Relaxed structures from a DFT study of a single Rh adatom at an A step (with a square microfacet), with Zn in every second site of its edge, of Rh(111)

They can include metastable forms and reference structures, such as a clean host or a free molecule. Learned potentials proposed many of the starting structures, and made any amorphous part.

A clean slab (Rh78Zn2, net moment 1.5 μB), relaxed in r2SCAN+rVV10 with the first 40 atoms held:
80
Lattice="10.7147 0 0 0 11.0444 0 0 0 24.2" pbc="T T F"
Rh 0 1.299 2
Rh 2.679 1.299 2
Rh 5.357 1.299 2
Rh 8.036 1.299 2
Rh 1.339 10.07 2.459
Rh 4.018 10.07 2.459
Rh 6.697 10.07 2.459
Rh 9.375 10.07 2.459
Rh 0 7.796 2.919
Rh 2.679 7.796 2.919
Rh 5.357 7.796 2.919
Rh 8.036 7.796 2.919
Rh 1.339 5.522 3.378
Rh 4.018 5.522 3.378
Rh 6.697 5.522 3.378
Rh 9.375 5.522 3.378
Rh 0 3.248 3.837
Rh 2.679 3.248 3.837
Rh 5.357 3.248 3.837
Rh 8.036 3.248 3.837
Rh 1.339 0.974 4.297
Rh 4.018 0.974 4.297
Rh 6.697 0.974 4.297
Rh 9.375 0.974 4.297
Rh 0 9.745 4.756
Rh 2.679 9.745 4.756
Rh 5.357 9.745 4.756
Rh 8.036 9.745 4.756
Rh 1.339 7.471 5.216
Rh 4.018 7.471 5.216
Rh 6.697 7.471 5.216
Rh 9.375 7.471 5.216
Rh 0 5.197 5.675
Rh 2.679 5.197 5.675
Rh 5.357 5.197 5.675
Rh 8.036 5.197 5.675
Rh 1.339 2.924 6.134
Rh 4.018 2.924 6.134
Rh 6.697 2.924 6.134
Rh 9.375 2.924 6.134
Rh 2.68 0.654 6.586
Rh 5.356 0.654 6.586
Rh 8.037 0.654 6.586
Rh 10.713 0.654 6.586
Rh 1.339 9.437 7.027
Rh 4.018 9.431 7.025
Rh 6.697 9.437 7.027
Rh 9.375 9.431 7.025
Rh 2.68 7.165 7.489
Rh 5.356 7.165 7.489
Rh 8.037 7.165 7.489
Rh 10.713 7.165 7.489
Rh 1.339 4.889 7.927
Rh 4.018 4.884 7.929
Rh 6.697 4.889 7.927
Rh 9.375 4.884 7.929
Rh 0.007 2.594 8.389
Rh 2.672 2.594 8.389
Rh 5.364 2.594 8.389
Rh 8.029 2.594 8.389
Rh 1.339 0.319 8.911
Rh 4.018 0.325 8.916
Rh 6.697 0.319 8.911
Rh 9.375 0.325 8.916
Rh 0.005 9.107 9.289
Rh 2.674 9.107 9.289
Rh 5.362 9.107 9.289
Rh 8.031 9.107 9.289
Rh 1.339 6.834 9.755
Rh 4.018 6.823 9.755
Rh 6.697 6.834 9.755
Rh 9.375 6.823 9.755
Rh 0.014 4.586 10.188
Rh 2.665 4.586 10.188
Rh 5.371 4.586 10.188
Rh 8.022 4.586 10.188
Rh 1.339 2.32 10.615
Rh 6.697 2.32 10.615
Zn 4.018 2.356 10.626
Zn 9.375 2.356 10.626

A clean slab (Rh78Zn2), relaxed in PBEsol with the first 40 atoms held:
80
Lattice="10.692 0 0 0 11.0211 0 0 0 24.1489" pbc="T T F"
Rh 0 1.297 1.996
Rh 2.673 1.297 1.996
Rh 5.346 1.297 1.996
Rh 8.019 1.297 1.996
Rh 1.337 10.049 2.454
Rh 4.01 10.049 2.454
Rh 6.683 10.049 2.454
Rh 9.356 10.049 2.454
Rh 0 7.78 2.913
Rh 2.673 7.78 2.913
Rh 5.346 7.78 2.913
Rh 8.019 7.78 2.913
Rh 1.337 5.511 3.371
Rh 4.01 5.511 3.371
Rh 6.683 5.511 3.371
Rh 9.356 5.511 3.371
Rh 0 3.241 3.829
Rh 2.673 3.241 3.829
Rh 5.346 3.241 3.829
Rh 8.019 3.241 3.829
Rh 1.337 0.972 4.288
Rh 4.01 0.972 4.288
Rh 6.683 0.972 4.288
Rh 9.356 0.972 4.288
Rh 0 9.725 4.746
Rh 2.673 9.725 4.746
Rh 5.346 9.725 4.746
Rh 8.019 9.725 4.746
Rh 1.337 7.455 5.205
Rh 4.01 7.455 5.205
Rh 6.683 7.455 5.205
Rh 9.356 7.455 5.205
Rh 0 5.186 5.663
Rh 2.673 5.186 5.663
Rh 5.346 5.186 5.663
Rh 8.019 5.186 5.663
Rh 1.337 2.917 6.122
Rh 4.01 2.917 6.122
Rh 6.683 2.917 6.122
Rh 9.356 2.917 6.122
Rh 0 0.653 6.566
Rh 2.673 0.653 6.566
Rh 5.346 0.653 6.566
Rh 8.019 0.653 6.566
Rh 1.337 9.418 7.004
Rh 4.01 9.414 7.003
Rh 6.683 9.418 7.004
Rh 9.356 9.414 7.003
Rh -0.001 7.152 7.465
Rh 2.674 7.152 7.465
Rh 5.345 7.152 7.465
Rh 8.02 7.152 7.465
Rh 1.337 4.878 7.902
Rh 4.01 4.874 7.908
Rh 6.683 4.878 7.902
Rh 9.356 4.874 7.908
Rh 0.007 2.585 8.368
Rh 2.666 2.585 8.368
Rh 5.353 2.585 8.368
Rh 8.012 2.585 8.368
Rh 1.337 0.32 8.89
Rh 4.01 0.32 8.885
Rh 6.683 0.32 8.89
Rh 9.356 0.32 8.885
Rh 0.005 9.084 9.258
Rh 2.668 9.084 9.258
Rh 5.351 9.084 9.258
Rh 8.014 9.084 9.258
Rh 1.337 6.823 9.716
Rh 4.01 6.801 9.722
Rh 6.683 6.823 9.716
Rh 9.356 6.801 9.722
Rh 0.015 4.585 10.152
Rh 2.658 4.585 10.152
Rh 5.361 4.585 10.152
Rh 8.004 4.585 10.152
Rh 1.337 2.333 10.576
Rh 6.683 2.333 10.576
Zn 4.01 2.358 10.607
Zn 9.356 2.358 10.607

A clean slab (Rh78Zn2), relaxed in RPBE with the first 40 atoms held:
80
Lattice="10.9002 0 0 0 11.2357 0 0 0 24.6191" pbc="T T F"
Rh 0 1.322 2.035
Rh 2.725 1.322 2.035
Rh 5.45 1.322 2.035
Rh 8.175 1.322 2.035
Rh 1.363 10.244 2.502
Rh 4.088 10.244 2.502
Rh 6.813 10.244 2.502
Rh 9.538 10.244 2.502
Rh 0 7.931 2.969
Rh 2.725 7.931 2.969
Rh 5.45 7.931 2.969
Rh 8.175 7.931 2.969
Rh 1.363 5.618 3.437
Rh 4.088 5.618 3.437
Rh 6.813 5.618 3.437
Rh 9.538 5.618 3.437
Rh 0 3.305 3.904
Rh 2.725 3.305 3.904
Rh 5.45 3.305 3.904
Rh 8.175 3.305 3.904
Rh 1.363 0.991 4.371
Rh 4.088 0.991 4.371
Rh 6.813 0.991 4.371
Rh 9.538 0.991 4.371
Rh 0 9.914 4.839
Rh 2.725 9.914 4.839
Rh 5.45 9.914 4.839
Rh 8.175 9.914 4.839
Rh 1.363 7.601 5.306
Rh 4.088 7.601 5.306
Rh 6.813 7.601 5.306
Rh 9.538 7.601 5.306
Rh 0 5.287 5.773
Rh 2.725 5.287 5.773
Rh 5.45 5.287 5.773
Rh 8.175 5.287 5.773
Rh 1.363 2.974 6.241
Rh 4.088 2.974 6.241
Rh 6.813 2.974 6.241
Rh 9.538 2.974 6.241
Rh 0 0.667 6.688
Rh 2.725 0.667 6.688
Rh 5.45 0.667 6.688
Rh 8.175 0.667 6.688
Rh 1.363 9.603 7.136
Rh 4.088 9.597 7.133
Rh 6.813 9.603 7.136
Rh 9.538 9.597 7.133
Rh -0.001 7.291 7.607
Rh 2.726 7.291 7.607
Rh 5.449 7.291 7.607
Rh 8.176 7.291 7.607
Rh 1.363 4.971 8.052
Rh 4.088 4.967 8.058
Rh 6.813 4.971 8.052
Rh 9.538 4.967 8.058
Rh 0.008 2.634 8.531
Rh 2.718 2.634 8.531
Rh 5.458 2.634 8.531
Rh 8.168 2.634 8.531
Rh 1.363 0.325 9.057
Rh 4.088 0.324 9.052
Rh 6.813 0.325 9.057
Rh 9.538 0.324 9.052
Rh 0.006 9.261 9.434
Rh 2.719 9.261 9.434
Rh 5.456 9.261 9.434
Rh 8.169 9.261 9.434
Rh 4.088 6.932 9.91
Rh 9.538 6.932 9.91
Rh 1.363 6.958 9.904
Rh 6.813 6.958 9.904
Rh 0.017 4.677 10.349
Rh 2.709 4.677 10.349
Rh 5.467 4.677 10.349
Rh 8.159 4.677 10.349
Rh 1.363 2.377 10.791
Zn 4.088 2.399 10.831
Rh 6.813 2.377 10.791
Zn 9.538 2.399 10.831
